Relaxed point defects in GaN (F-43m)

Each is one defect in a periodic cell, named by the atoms that it adds and removes. Nearby atoms may have rearranged, and its site needn't be the most stable one. Unless it was free, the lattice is the bulk crystal's, which may come from another functional.

Zn in place of one Ga atom (Ga26N27Zn, charge -1), relaxed in r2SCAN:
54
Lattice="-6.7466 0 6.7466 0 6.7466 6.7466 -6.7466 6.7466 0" pbc="T T T"
N -3.372 3.374 3.374
N -5.62 5.622 3.374
N -7.872 7.874 3.374
Ga -2.247 2.249 4.497
Ga -4.498 4.499 4.497
Ga -6.746 6.748 4.491
N -5.619 3.375 5.622
N -7.87 5.623 5.624
N -3.373 5.62 5.621
N -10.119 7.875 5.621
N -5.622 7.872 5.624
N -7.874 10.121 5.621
Zn -6.745 0.004 6.744
Ga -6.746 4.492 6.747
Ga -9.001 6.748 6.746
Ga -4.491 6.747 6.746
Ga -6.747 9.003 6.746
Ga -11.252 8.988 6.759
Ga -8.986 11.255 6.759
N -7.872 3.374 7.874
N -10.119 5.623 7.874
N -5.621 5.623 7.873
N -12.334 7.907 7.905
N -7.871 7.872 7.873
N -3.373 7.873 7.874
N -10.119 10.121 7.871
N -5.621 10.12 7.873
N -7.905 12.335 7.905
Ga -8.994 4.5 8.993
Ga -6.746 6.747 9.002
Ga -11.253 6.761 8.986
Ga -13.48 8.987 8.986
Ga -8.999 9.001 9.001
Ga -4.498 8.996 8.994
Ga -11.24 11.241 9.001
Ga -6.759 11.255 8.985
Ga -8.985 13.481 8.986
N -7.873 5.621 10.121
N -10.119 7.87 10.122
N -5.619 7.874 10.12
N -12.371 10.121 10.122
N -7.868 10.121 10.122
N -10.12 12.372 10.122
Ga -11.239 9.002 11.241
Ga -9 11.241 11.241
Ga -8.985 6.76 11.254
Ga -6.758 8.987 11.254
Ga -13.481 11.256 11.254
Ga -11.253 13.482 11.254
N -7.904 7.906 12.335
N -12.335 12.336 12.335
N -10.12 10.121 12.374
Ga -8.985 8.986 13.48
Ga -11.254 11.256 13.48

Zn in place of one Ga atom (Ga26N27Zn, charge +1), relaxed in r2SCAN:
54
Lattice="-6.7466 0 6.7466 0 6.7466 6.7466 -6.7466 6.7466 0" pbc="T T T"
Ga -2.246 0.008 2.248
Ga -4.494 2.252 2.247
Ga -2.251 4.497 2.246
Ga -4.499 6.741 2.249
Ga -0.004 2.252 2.25
Ga -6.741 4.497 2.25
N -3.372 3.374 3.385
N -5.619 5.621 3.388
N -7.873 7.875 3.388
Ga -2.25 2.251 4.5
Ga -4.496 4.497 4.5
Ga -6.746 6.748 4.5
N -5.628 3.371 5.625
N -7.874 5.62 5.624
N -3.367 5.628 5.625
N -10.126 7.867 5.626
N -5.617 7.875 5.624
N -7.865 10.125 5.625
Ga -4.512 2.238 6.732
Ga -6.753 4.496 6.744
Ga -2.233 4.511 6.732
Ga -9 6.742 6.744
Ga -4.491 6.754 6.744
Ga -6.74 9 6.744
N -7.873 3.375 7.88
N -10.12 5.621 7.88
N -5.621 5.624 7.865
N -12.344 7.899 7.924
N -7.87 7.871 7.866
N -3.372 7.875 7.88
N -10.12 10.121 7.866
N -5.619 10.12 7.88
N -7.895 12.342 7.924
Ga -4.499 4.502 8.985
Ga -6.746 6.747 8.985
Ga -8.993 8.994 8.985
N -7.869 5.624 10.12
N -10.115 7.875 10.121
N -5.623 7.872 10.12
N -12.363 10.124 10.121
N -7.876 10.118 10.121
N -10.124 12.367 10.121
Ga -6.735 4.509 11.238
Ga -4.51 6.74 11.239
Ga -8.982 6.756 11.239
Ga -11.238 9.001 11.24
Ga -6.757 8.987 11.237
Ga -9 11.241 11.24
N -7.894 7.898 12.354
N -10.12 10.121 12.375
N -12.345 12.344 12.354
Zn -6.744 6.751 13.48
Ga -8.989 8.993 13.483
Ga -11.25 11.249 13.483

Zn in place of one Ga atom (Ga26N27Zn, atomic moments summing to 0.8 μB), relaxed in r2SCAN:
54
Lattice="-6.7466 0 6.7466 0 6.7466 6.7466 -6.7466 6.7466 0" pbc="T T T"
Ga -2.247 0.006 2.249
Ga -4.496 2.251 2.248
Ga -2.25 4.498 2.248
Ga -4.498 6.743 2.25
Ga -0.002 2.252 2.25
Ga -6.743 4.497 2.25
N -3.372 3.374 3.38
N -5.62 5.621 3.383
N -7.872 7.875 3.383
Ga -2.25 2.251 4.5
Ga -4.496 4.497 4.5
Ga -6.746 6.748 4.5
N -5.625 3.373 5.623
N -7.873 5.622 5.623
N -3.369 5.626 5.623
N -10.123 7.869 5.623
N -5.619 7.874 5.623
N -7.867 10.123 5.623
Ga -4.51 2.239 6.735
Ga -6.75 4.496 6.747
Ga -2.236 4.51 6.735
Ga -9 6.744 6.747
Ga -4.492 6.752 6.747
Ga -6.742 9 6.747
N -7.873 3.375 7.876
N -10.12 5.621 7.876
N -5.622 5.624 7.867
N -12.341 7.901 7.92
N -7.87 7.872 7.867
N -3.372 7.875 7.876
N -10.12 10.121 7.868
N -5.619 10.12 7.876
N -7.897 12.341 7.92
Ga -4.499 4.502 8.993
Ga -6.746 6.748 8.993
Ga -8.993 8.994 8.993
N -7.87 5.623 10.119
N -10.118 7.873 10.119
N -5.622 7.873 10.119
N -12.365 10.123 10.119
N -7.873 10.12 10.119
N -10.121 12.369 10.119
Ga -6.735 4.509 11.243
Ga -4.509 6.738 11.244
Ga -8.983 6.757 11.244
Ga -11.239 9.001 11.243
Ga -6.757 8.987 11.243
Ga -9 11.241 11.243
N -7.898 7.902 12.346
N -12.341 12.34 12.346
N -10.119 10.121 12.372
Zn -6.746 6.748 13.475
Ga -8.988 8.992 13.483
Ga -11.25 11.251 13.483

One interstitial H atom (Ga27HN27, charge +1), loosely relaxed in r2SCAN:
55
Lattice="-6.7466 0 6.7466 0 6.7466 6.7466 -6.7466 6.7466 0" pbc="T T T"
Ga -2.243 4.469 2.247
Ga -8.966 6.738 2.245
Ga -4.486 6.712 2.248
N -3.364 3.341 3.37
N -5.615 5.591 3.371
N -7.847 7.856 3.364
Ga -2.292 6.668 4.378
Ga -6.703 2.254 4.469
Ga -4.494 4.461 4.49
Ga -11.208 6.723 4.485
Ga -6.733 6.727 4.49
Ga -8.975 8.97 4.492
N -5.624 3.333 5.631
N -7.856 5.602 5.615
N -3.359 5.6 5.6
N -10.102 7.849 5.616
N -5.606 7.857 5.605
N -7.85 10.1 5.607
H -1.74 7.197 6.347
Ga -6.727 4.496 6.742
Ga -8.983 6.721 6.74
Ga -4.489 6.736 6.723
Ga -11.207 8.979 6.743
Ga -6.736 8.969 6.732
Ga -8.97 11.218 6.724
Ga -4.488 11.215 6.747
Ga -9.046 2.36 6.792
Ga -13.338 6.658 6.795
N -7.844 3.37 7.872
N -10.11 5.593 7.867
N -5.595 5.612 7.855
N -7.858 7.848 7.86
N -12.332 7.861 7.874
N -3.352 7.86 7.855
N -10.094 10.114 7.857
N -5.614 10.089 7.868
N -7.842 12.355 7.854
Ga -6.733 6.722 8.97
Ga -13.473 8.978 8.991
Ga -8.985 8.975 8.969
Ga -4.495 8.968 8.998
Ga -11.222 11.233 8.979
Ga -6.734 11.206 8.998
N -7.846 5.588 10.094
N -5.627 7.834 10.133
N -10.117 7.86 10.093
N -12.347 10.107 10.1
N -7.872 10.078 10.133
N -10.094 12.358 10.097
Ga -11.239 8.979 11.224
Ga -13.475 11.214 11.227
Ga -8.983 11.243 11.231
N -10.12 10.12 12.343
N -12.331 12.331 12.343
N -7.932 7.774 12.432

One interstitial H atom (Ga64HN64, charge -1), relaxed in r2SCAN:
129
Lattice="-8.9955 0 8.9955 0 8.9955 8.9955 -8.9955 8.9955 0" pbc="T T T"
Ga -2.248 2.249 0
Ga -4.499 4.5 -0.001
Ga -6.746 6.745 0.017
Ga -8.998 8.997 0.018
Ga -4.498 2.249 2.25
Ga -2.248 4.499 2.251
N -3.373 3.374 3.372
N -5.62 5.62 3.374
N -7.871 7.87 3.375
N -10.121 10.121 3.373
Ga -6.743 2.267 4.497
Ga -2.25 2.251 4.501
Ga -4.496 4.496 4.501
Ga -6.745 6.745 4.499
Ga -2.267 6.744 4.498
Ga -13.474 8.998 4.496
Ga -8.997 8.997 4.498
Ga -8.998 13.475 4.497
N -5.613 3.381 5.624
N -7.87 5.62 5.624
N -3.381 5.613 5.625
N -10.12 7.87 5.624
N -5.621 7.87 5.625
N -12.36 10.128 5.624
N -7.871 10.12 5.624
N -10.128 12.36 5.624
Ga -13.476 6.746 6.748
Ga -8.996 6.745 6.75
Ga -6.745 8.996 6.75
Ga -6.746 13.476 6.749
Ga -8.997 2.267 6.75
Ga -6.744 4.494 6.75
Ga -4.494 6.744 6.751
Ga -11.247 8.997 6.75
Ga -2.267 8.997 6.751
Ga -13.503 11.234 6.752
Ga -8.998 11.247 6.75
Ga -11.235 13.501 6.753
N -7.87 3.38 7.881
N -10.121 5.62 7.874
N -5.621 5.62 7.874
N -12.361 7.871 7.88
N -7.87 7.87 7.874
N -3.381 7.87 7.881
N -14.633 10.103 7.856
N -10.12 10.119 7.873
N -5.62 10.121 7.874
N -12.369 12.367 7.872
N -7.872 12.361 7.881
N -10.106 14.631 7.859
Ga -8.993 4.496 8.998
Ga -11.246 6.749 8.998
Ga -6.744 6.744 9
Ga -13.504 8.998 8.987
Ga -8.997 8.997 9
Ga -4.495 8.993 8.998
Ga -15.739 11.233 8.987
Ga -11.246 11.245 9
Ga -6.748 11.247 8.998
Ga -13.491 13.49 9
Ga -8.999 13.502 8.988
Ga -11.235 15.738 8.988
N -10.122 3.373 10.121
N -12.369 5.62 10.121
N -7.87 5.612 10.113
N -14.61 7.871 10.129
N -10.128 7.871 10.113
N -5.612 7.87 10.113
N -16.867 10.127 10.129
N -12.369 10.116 10.122
N -7.871 10.128 10.113
N -3.373 10.123 10.121
N -14.619 12.366 10.122
N -10.118 12.367 10.123
N -5.62 12.369 10.12
N -12.368 14.617 10.122
N -7.871 14.609 10.129
N -10.128 16.866 10.129
Ga -8.994 2.25 11.244
Ga -13.492 6.748 11.244
Ga -8.997 6.744 11.226
Ga -15.741 8.997 11.243
Ga -6.743 8.998 11.226
Ga -2.25 8.994 11.243
Ga -13.491 11.245 11.246
Ga -11.246 13.49 11.246
Ga -6.748 13.492 11.244
Ga -8.997 15.74 11.243
Ga -11.234 8.998 11.257
Ga -8.998 11.233 11.257
Ga -15.738 13.502 11.255
Ga -13.502 15.738 11.255
N -7.868 7.87 12.28
N -10.12 5.621 12.369
N -12.377 7.87 12.362
N -14.618 10.119 12.37
N -10.103 10.103 12.387
N -5.62 10.121 12.367
N -16.866 12.36 12.362
N -12.368 12.367 12.374
N -7.87 12.377 12.362
N -14.632 14.631 12.384
N -10.12 14.616 12.37
N -12.36 16.866 12.361
Ga -6.8 6.8 13.546
Ga -8.939 8.94 13.548
Ga -13.49 8.996 13.493
Ga -15.741 11.247 13.493
Ga -11.233 11.233 13.493
Ga -13.503 13.503 13.492
Ga -8.996 13.49 13.493
Ga -11.247 15.74 13.492
N -10.206 7.87 14.621
H -7.872 7.872 14.616
N -12.377 10.127 14.619
N -7.87 10.207 14.619
N -14.61 12.361 14.618
N -10.127 12.376 14.619
N -16.868 14.532 14.618
N -12.361 14.609 14.618
N -14.531 16.867 14.616
Ga -8.945 6.798 15.691
Ga -6.8 8.943 15.689
Ga -13.492 11.246 15.741
Ga -11.246 13.492 15.741
N -10.122 10.122 16.869
N -12.369 12.369 16.869
N -14.617 14.617 16.867
N -16.869 16.866 16.951

One interstitial H atom (Ga64HN64, atomic moments summing to 0.7 μB), relaxed in r2SCAN:
129
Lattice="-8.9955 0 8.9955 0 8.9955 8.9955 -8.9955 8.9955 0" pbc="T T T"
Ga -0.005 0.005 0.011
Ga -2.25 2.25 0.001
Ga -4.497 4.497 0.001
Ga -6.741 6.741 0.011
Ga -2.249 0.001 2.248
Ga -0.001 2.249 2.248
Ga -4.497 2.25 2.247
Ga -6.746 4.498 2.248
Ga -2.25 4.496 2.247
Ga -8.996 6.746 2.249
Ga -4.498 6.746 2.249
Ga -6.746 8.996 2.249
N -3.373 3.373 3.372
N -5.622 5.622 3.373
N -7.871 7.871 3.373
N -10.12 10.12 3.373
Ga -4.486 0.006 4.492
Ga -2.249 2.249 4.497
Ga -6.741 2.261 4.492
Ga -8.996 4.498 4.497
Ga -4.498 4.497 4.497
Ga -0.006 4.486 4.492
Ga -11.244 6.747 4.497
Ga -6.747 6.747 4.498
Ga -2.261 6.741 4.492
Ga -8.996 8.996 4.497
Ga -4.498 8.996 4.498
Ga -6.747 11.244 4.497
N -5.619 3.376 5.623
N -7.871 5.622 5.622
N -3.377 5.618 5.623
N -10.12 7.871 5.622
N -5.622 7.871 5.622
N -12.366 10.123 5.623
N -7.871 10.12 5.622
N -10.124 12.365 5.623
Ga -4.497 2.25 6.747
Ga -11.245 4.498 6.747
Ga -6.746 4.498 6.747
Ga -2.25 4.497 6.747
Ga -8.996 6.747 6.747
Ga -4.498 6.746 6.747
Ga 0 6.747 6.746
Ga -11.244 8.996 6.747
Ga -6.747 8.996 6.747
Ga -8.996 11.244 6.747
Ga -4.498 11.244 6.747
Ga -9.001 2.261 6.752
Ga -13.481 6.741 6.752
Ga -2.261 9 6.752
Ga -6.742 13.481 6.752
N -7.87 3.376 7.875
N -10.12 5.622 7.871
N -5.622 5.622 7.871
N -12.366 7.872 7.875
N -7.871 7.871 7.871
N -3.377 7.869 7.875
N -14.618 10.12 7.871
N -10.12 10.12 7.871
N -5.622 10.12 7.871
N -12.369 12.369 7.872
N -7.872 12.365 7.874
N -10.12 14.617 7.871
Ga -6.746 2.25 8.996
Ga -8.996 4.497 8.996
Ga -4.498 4.498 8.996
Ga -11.245 6.746 8.995
Ga -6.746 6.746 8.995
Ga -2.25 6.746 8.997
Ga -13.493 8.996 8.996
Ga -8.996 8.996 8.995
Ga -4.497 8.996 8.996
Ga -11.245 11.245 8.995
Ga -6.746 11.245 8.995
Ga -8.997 13.492 8.996
N -10.121 3.373 10.12
N -12.369 5.621 10.12
N -7.87 5.618 10.117
N -14.614 7.872 10.123
N -10.124 7.872 10.116
N -5.619 7.87 10.117
N -16.865 10.123 10.123
N -12.369 10.121 10.12
N -7.872 10.123 10.117
N -3.373 10.12 10.12
N -14.617 12.369 10.12
N -10.121 12.368 10.12
N -5.622 12.369 10.12
N -12.369 14.616 10.12
N -7.872 14.614 10.123
N -10.123 16.865 10.123
Ga -6.746 4.497 11.244
Ga -9.002 6.741 11.232
Ga -4.497 6.746 11.244
Ga -11.245 8.996 11.244
Ga -6.741 9.001 11.232
Ga -13.493 11.244 11.245
Ga -8.996 11.245 11.244
Ga -11.245 13.493 11.245
N -7.872 7.871 12.332
N -10.121 5.621 12.367
N -12.372 7.872 12.365
N -14.618 10.12 12.369
N -10.12 10.119 12.369
N -5.621 10.121 12.367
N -16.866 12.365 12.365
N -12.369 12.368 12.368
N -7.872 12.372 12.365
N -14.618 14.618 12.369
N -10.12 14.617 12.369
N -12.366 16.865 12.365
Ga -6.747 6.748 13.494
Ga -8.995 8.995 13.494
Ga -11.245 11.245 13.493
Ga -13.493 13.493 13.493
N -10.157 7.87 14.618
H -7.871 7.872 14.613
N -12.372 10.123 14.616
N -7.871 10.156 14.618
N -14.614 12.365 14.616
N -10.123 12.372 14.616
N -16.867 14.581 14.618
N -12.366 14.614 14.616
N -14.581 16.866 14.618
Ga -6.747 8.995 15.741
N -10.121 10.121 16.867
N -12.369 12.368 16.867
N -14.616 14.616 16.867
N -16.866 16.866 16.902

One interstitial Mg atom (Ga27MgN27, charge +2), relaxed in r2SCAN:
55
Lattice="-6.7466 0 6.7466 0 6.7466 6.7466 -6.7466 6.7466 0" pbc="T T T"
Ga -0.029 0.023 0.024
Ga -2.25 2.245 0.026
Ga -4.511 4.506 0.201
Ga -2.25 0.026 2.246
Ga -0.032 2.246 2.246
Ga -4.506 2.263 2.262
Ga -6.76 4.516 2.259
Ga -2.269 4.502 2.262
Ga -4.523 6.753 2.258
N -3.391 3.385 3.386
N -5.64 5.634 3.385
N -7.888 7.883 3.39
Ga -4.515 0.204 4.506
Ga -6.761 2.26 4.517
Ga -2.269 2.263 4.502
Ga -8.815 4.505 4.505
Ga -4.517 4.51 4.509
Ga -0.208 4.51 4.506
Ga -6.763 6.756 4.502
Ga -2.266 6.755 4.516
Ga -4.509 8.811 4.506
N -5.64 3.384 5.635
N -3.39 5.633 5.634
N -7.864 5.651 5.654
N -10.117 7.904 5.653
N -5.656 7.857 5.652
N -7.91 10.112 5.652
Ga -4.523 2.259 6.754
Ga -6.763 4.501 6.756
Ga -2.266 4.516 6.753
Ga -9.005 6.764 6.764
Ga -4.506 6.757 6.756
Ga -6.769 8.998 6.762
N -7.888 3.389 7.885
N -10.116 5.651 7.905
N -5.659 5.654 7.857
N -12.382 7.882 7.884
N -7.886 7.881 7.879
N -3.394 7.882 7.884
N -10.113 10.106 7.855
N -5.657 10.11 7.905
N -7.888 12.376 7.883
Ga -4.511 4.507 8.807
Ga -6.771 6.765 8.996
Ga -9.003 8.995 8.996
N -7.912 5.655 10.11
N -10.114 7.853 10.108
N -5.66 7.907 10.109
N -12.379 10.133 10.136
N -7.86 10.106 10.108
N -10.137 12.375 10.136
Mg -11.258 11.254 11.252
N -7.887 7.88 12.378
N -10.136 10.132 12.378
N -12.381 12.375 12.377

One interstitial Na atom (Ga27N27Na, charge +1), relaxed in r2SCAN:
55
Lattice="-6.7466 0 6.7466 0 6.7466 6.7466 -6.7466 6.7466 0" pbc="T T T"
Ga -0.019 0.016 0.021
Ga -2.233 2.23 0.021
Ga -4.499 4.497 0.141
Ga -2.231 0.018 2.233
Ga -0.02 2.229 2.233
Ga -4.491 2.248 2.25
Ga -6.748 4.505 2.251
Ga -2.25 4.489 2.25
Ga -4.507 6.746 2.25
N -3.374 3.372 3.378
N -5.624 5.622 3.378
N -7.872 7.87 3.379
Ga -4.499 0.14 4.498
Ga -6.749 2.247 4.509
Ga -2.249 2.247 4.494
Ga -8.856 4.496 4.5
Ga -4.499 4.497 4.501
Ga -0.143 4.498 4.5
Ga -6.749 6.747 4.494
Ga -2.249 6.747 4.509
Ga -4.498 8.853 4.499
N -5.624 3.372 5.627
N -7.852 5.637 5.642
N -3.375 5.621 5.627
N -5.639 7.849 5.641
N -10.106 7.891 5.642
N -7.893 10.104 5.642
Ga -4.507 2.246 6.75
Ga -6.749 4.489 6.75
Ga -2.249 4.504 6.75
Ga -4.491 6.747 6.75
Ga -8.993 6.75 6.754
Ga -6.752 8.991 6.754
N -7.873 3.374 7.875
N -10.106 5.636 7.896
N -5.641 5.639 7.853
N -12.369 7.87 7.875
N -7.872 7.871 7.874
N -3.376 7.87 7.875
N -10.105 10.102 7.853
N -5.638 10.104 7.896
N -7.872 12.366 7.875
Ga -4.5 4.497 8.854
Ga -6.754 6.752 8.993
Ga -8.992 8.989 8.993
N -7.895 5.639 10.107
N -10.105 7.848 10.108
N -5.64 7.893 10.107
N -12.406 10.083 10.087
N -7.851 10.102 10.108
N -10.086 12.405 10.088
Na -11.246 11.243 11.243
N -7.872 7.87 12.372
N -10.084 10.083 12.41
N -12.406 12.404 12.409

One interstitial Al atom (AlGa27N27, charge +3), relaxed in r2SCAN:
55
Lattice="-6.7466 0 6.7466 0 6.7466 6.7466 -6.7466 6.7466 0" pbc="T T T"
Ga -4.497 4.477 0.208
Ga -0.02 2.208 2.214
Ga -2.256 4.469 2.237
Ga -4.505 6.717 2.237
N -3.375 3.351 3.357
N -5.624 5.599 3.357
N -7.873 7.848 3.364
Ga -4.5 0.209 4.48
Ga -2.255 2.233 4.475
Ga -8.765 4.474 4.48
Ga -4.501 4.474 4.48
Ga -0.231 4.479 4.478
Ga -6.742 6.719 4.475
Ga -2.256 6.716 4.486
Ga -4.496 8.742 4.478
N -5.625 3.35 5.607
N -7.847 5.622 5.629
N -3.375 5.599 5.605
N -5.643 7.825 5.628
N -10.098 7.873 5.629
N -7.894 10.075 5.628
Ga -4.504 2.232 6.723
Ga -6.743 4.47 6.724
Ga -2.255 4.48 6.721
Ga -8.986 6.734 6.738
Ga -4.493 6.719 6.722
Ga -0.02 6.741 6.747
Ga -6.755 8.963 6.738
Ga -2.236 8.955 6.747
N -5.648 5.626 7.828
N -10.095 10.072 7.829
N -7.873 3.358 7.855
N -10.098 5.622 7.879
N -12.362 7.848 7.855
N -7.872 7.85 7.851
N -3.384 7.848 7.855
N -5.643 10.076 7.877
N -7.873 12.337 7.856
Ga -4.497 4.476 8.743
Ga -6.758 6.738 8.964
Ga -2.234 6.742 8.959
Ga -8.984 8.963 8.967
Ga -4.492 8.98 8.983
Ga -6.741 11.227 8.982
N -7.896 5.627 10.077
N -10.095 7.823 10.079
N -5.647 7.874 10.079
N -7.845 10.072 10.08
N -12.317 10.151 10.16
N -10.172 12.294 10.16
Ga -6.742 8.978 11.234
Al -11.245 11.223 11.222
N -7.874 7.848 12.343
N -10.175 10.154 12.301
N -12.316 12.293 12.302

One interstitial Al atom (AlGa27N27, charge +1), loosely relaxed in r2SCAN:
55
Lattice="-6.7466 0 6.7466 0 6.7466 6.7466 -6.7466 6.7466 0" pbc="T T T"
Ga -4.472 4.501 0.147
Ga -2.264 4.464 2.226
Ga -4.51 6.711 2.226
N -7.817 7.905 3.31
N -3.367 3.357 3.364
N -5.616 5.605 3.363
Ga -4.438 0.243 4.498
Ga -8.732 4.534 4.497
Ga -4.504 4.469 4.481
Ga -0.198 4.468 4.536
Ga -2.276 6.698 4.477
Ga -6.728 6.761 4.462
Ga -4.506 8.776 4.533
Ga -8.958 8.993 4.466
N -5.631 3.347 5.559
N -3.382 5.589 5.62
N -7.795 5.657 5.654
N -5.63 7.813 5.667
N -10.064 7.927 5.657
N -7.904 10.088 5.672
Ga -0.027 6.69 6.7
Ga -2.287 8.95 6.702
Ga -4.545 2.24 6.758
Ga -6.736 4.436 6.758
Ga -4.5 6.688 6.771
Ga -8.959 6.76 6.753
Ga -6.749 8.966 6.76
Ga -9.032 11.217 6.774
N -8.013 3.358 7.782
N -12.365 7.707 7.783
N -10.083 5.639 7.874
N -5.647 5.669 7.869
N -3.385 7.843 7.851
N -7.859 7.859 7.901
N -10.056 10.072 7.871
N -5.615 10.103 7.866
N -7.877 12.337 7.851
Ga -4.97 4.007 8.519
Ga -6.699 2.278 8.781
Ga -6.736 6.731 8.998
Ga -8.989 8.983 8.995
Ga -4.479 8.986 8.977
Ga -6.734 11.241 8.975
Ga -8.981 13.487 8.981
N -7.889 5.598 10.1
N -10.122 7.831 10.099
N -5.625 7.885 10.095
N -7.835 10.094 10.093
N -10.059 12.408 10.253
N -12.349 10.118 10.38
Al -11.185 11.283 11.103
Ga -6.745 8.976 11.224
N -7.891 7.833 12.321
N -10.148 10.191 12.264
N -12.276 12.321 12.263

One interstitial Al atom (AlGa27N27, charge +2, atomic moments summing to 0.7 μB), relaxed in r2SCAN:
55
Lattice="-6.7466 0 6.7466 0 6.7466 6.7466 -6.7466 6.7466 0" pbc="T T T"
Ga -0.004 0.003 0.007
Ga -2.227 2.226 0.004
Ga -4.489 4.488 0.222
Ga -2.223 0.004 2.228
Ga -4.478 2.241 2.246
Ga -0.006 2.222 2.228
Ga -6.732 4.493 2.245
Ga -2.242 4.478 2.246
Ga -4.496 6.73 2.246
N -3.363 3.362 3.368
N -5.611 5.609 3.368
N -7.86 7.859 3.375
Ga -4.488 0.217 4.489
Ga -6.73 2.243 4.498
Ga -2.243 2.241 4.482
Ga -8.757 4.489 4.488
Ga -4.487 4.485 4.489
Ga -0.219 4.487 4.489
Ga -6.732 6.73 4.483
Ga -2.244 6.728 4.498
Ga -4.489 8.756 4.489
N -5.611 3.363 5.615
N -7.833 5.634 5.642
N -3.364 5.609 5.615
N -5.635 7.832 5.642
N -10.086 7.886 5.642
N -7.887 10.084 5.642
Ga -4.495 2.243 6.733
Ga -6.731 4.479 6.734
Ga -2.244 4.492 6.733
Ga -8.975 6.745 6.749
Ga -4.48 6.73 6.734
Ga -6.746 8.973 6.749
N -5.637 5.637 7.837
N -10.086 10.084 7.838
N -7.861 3.368 7.864
N -10.085 5.635 7.892
N -12.351 7.86 7.865
N -7.863 7.861 7.865
N -3.37 7.859 7.864
N -5.635 10.083 7.892
N -7.861 12.349 7.865
Ga -4.488 4.488 8.76
Ga -6.747 6.747 8.975
Ga -8.977 8.975 8.978
N -7.888 5.639 10.089
N -10.084 7.832 10.091
N -5.639 7.887 10.089
N -7.834 10.082 10.091
N -12.31 10.159 10.172
N -10.16 12.308 10.172
Al -11.236 11.234 11.234
N -10.167 10.167 12.314
N -12.304 12.302 12.315
N -7.862 7.86 12.353

One interstitial P atom (Ga27N27P, charge -3), loosely relaxed in r2SCAN:
55
Lattice="-6.7466 0 6.7466 0 6.7466 6.7466 -6.7466 6.7466 0" pbc="T T T"
Ga -2.24 2.194 0.087
Ga -4.479 4.496 0.082
Ga -6.779 6.729 0.083
Ga -4.478 2.215 2.288
Ga -6.757 4.496 2.29
Ga -2.221 4.486 2.278
Ga -8.948 6.769 2.278
Ga -4.491 6.758 2.281
N -3.345 3.357 3.395
N -5.616 5.631 3.398
N -7.843 7.88 3.356
Ga -4.486 4.487 4.485
Ga -6.737 6.792 4.524
Ga -8.936 8.981 4.524
Ga -8.972 4.458 4.595
Ga -11.269 6.738 4.586
N -5.638 3.336 5.492
N -3.345 5.629 5.598
N -5.577 7.881 5.648
N -7.845 10.138 5.649
N -7.836 5.612 5.664
N -10.115 7.877 5.659
Ga -4.551 2.229 6.731
Ga -6.742 4.424 6.732
Ga -4.469 6.78 6.711
Ga -8.942 11.252 6.712
Ga -8.967 6.757 6.769
Ga -6.73 8.989 6.755
N -5.699 5.781 7.656
N -9.943 10.022 7.652
N -7.934 3.355 7.889
N -10.086 5.64 7.931
N -12.368 7.784 7.886
N -3.369 7.825 7.913
N -7.854 7.869 7.913
N -5.616 10.104 7.941
N -7.893 12.349 7.912
Ga -4.885 4.093 8.274
Ga -6.677 2.297 8.936
Ga -6.68 6.703 8.976
Ga -9.02 9.047 8.976
N -7.834 5.621 10.135
N -5.611 7.837 10.144
N -10.102 7.891 10.136
N -7.884 10.112 10.146
P -11.123 11.34 10.208
N -12.688 9.784 10.438
N -9.837 12.622 10.355
Ga -8.974 6.75 11.22
Ga -6.768 8.953 11.208
Ga -11.189 9.072 11.28
Ga -13.409 11.272 11.28
N -7.872 7.848 12.4
N -10.063 10.078 12.565
N -12.395 12.396 12.557

One interstitial P atom (Ga27N27P, charge -1), loosely relaxed in r2SCAN:
55
Lattice="-6.7466 0 6.7466 0 6.7466 6.7466 -6.7466 6.7466 0" pbc="T T T"
Ga -2.245 4.454 2.262
Ga -4.393 6.432 2.564
N -7.864 7.874 3.344
N -3.41 3.377 3.372
N -5.744 5.461 3.549
Ga -2.2 2.275 4.399
Ga -6.837 6.727 4.543
Ga -2.243 6.728 4.538
Ga -4.538 8.972 4.529
Ga -4.532 4.44 4.556
N -10.074 7.907 5.355
N -3.411 5.625 5.616
N -5.695 7.871 5.637
N -7.871 10.149 5.589
N -5.69 3.347 5.653
N -8.002 5.651 5.674
Ga -4.191 2.513 6.487
Ga -6.825 4.526 6.742
Ga -2.191 4.601 6.709
Ga -4.545 6.752 6.739
Ga -2.271 8.992 6.747
Ga -9.259 6.832 6.825
Ga -6.827 8.982 6.763
Ga -4.544 11.207 6.766
N -10.69 8 7.775
N -10.053 10.393 7.831
N -7.902 3.376 7.878
N -10.158 5.439 7.943
N -5.691 5.65 7.86
N -7.949 7.885 7.866
N -3.409 7.875 7.868
N -5.696 10.108 7.876
N -7.854 12.405 7.859
P -12.288 7.686 8.022
Ga -9.244 8.933 8.923
Ga -4.514 4.566 8.961
Ga -6.83 6.779 8.962
Ga -2.253 6.759 8.976
Ga -4.546 9.002 8.99
Ga -6.829 11.211 9.019
Ga -6.787 2.363 9.063
N -7.889 5.612 10.126
N -5.693 7.882 10.093
N -7.99 10.083 10.102
N -12.333 10.164 10.129
N -10.131 12.392 10.092
N -10.142 7.801 10.298
Ga -6.726 4.501 11.214
Ga -4.517 6.773 11.167
Ga -6.82 9.003 11.219
Ga -9.054 11.247 11.248
N -12.334 12.332 12.297
N -7.906 7.865 12.362
N -10.161 10.103 12.385
Ga -6.782 6.661 13.341
